Relaxed structures: bilayer TiS2

The layers stand free in vacuum.

The bilayer (4 S and 2 Ti atoms), relaxed in r2SCAN+rVV10:
6
Lattice="3.4105 0 0 -1.7052 2.9535 0 0 0 22.68" pbc="T T F"
S 1.705 0.985 7.054
Ti 0 0 8.462
S 0 1.969 9.866
S 1.705 0.985 12.814
Ti 0 0 14.218
S 0 1.969 15.626

One layer alone (2 S and 1 Ti atoms), relaxed in r2SCAN+rVV10:
3
Lattice="3.4105 0 0 -1.7052 2.9535 0 0 0 22.68" pbc="T T F"
S 1.705 0.985 12.813
Ti 0 0 14.219
S 0 1.969 15.625
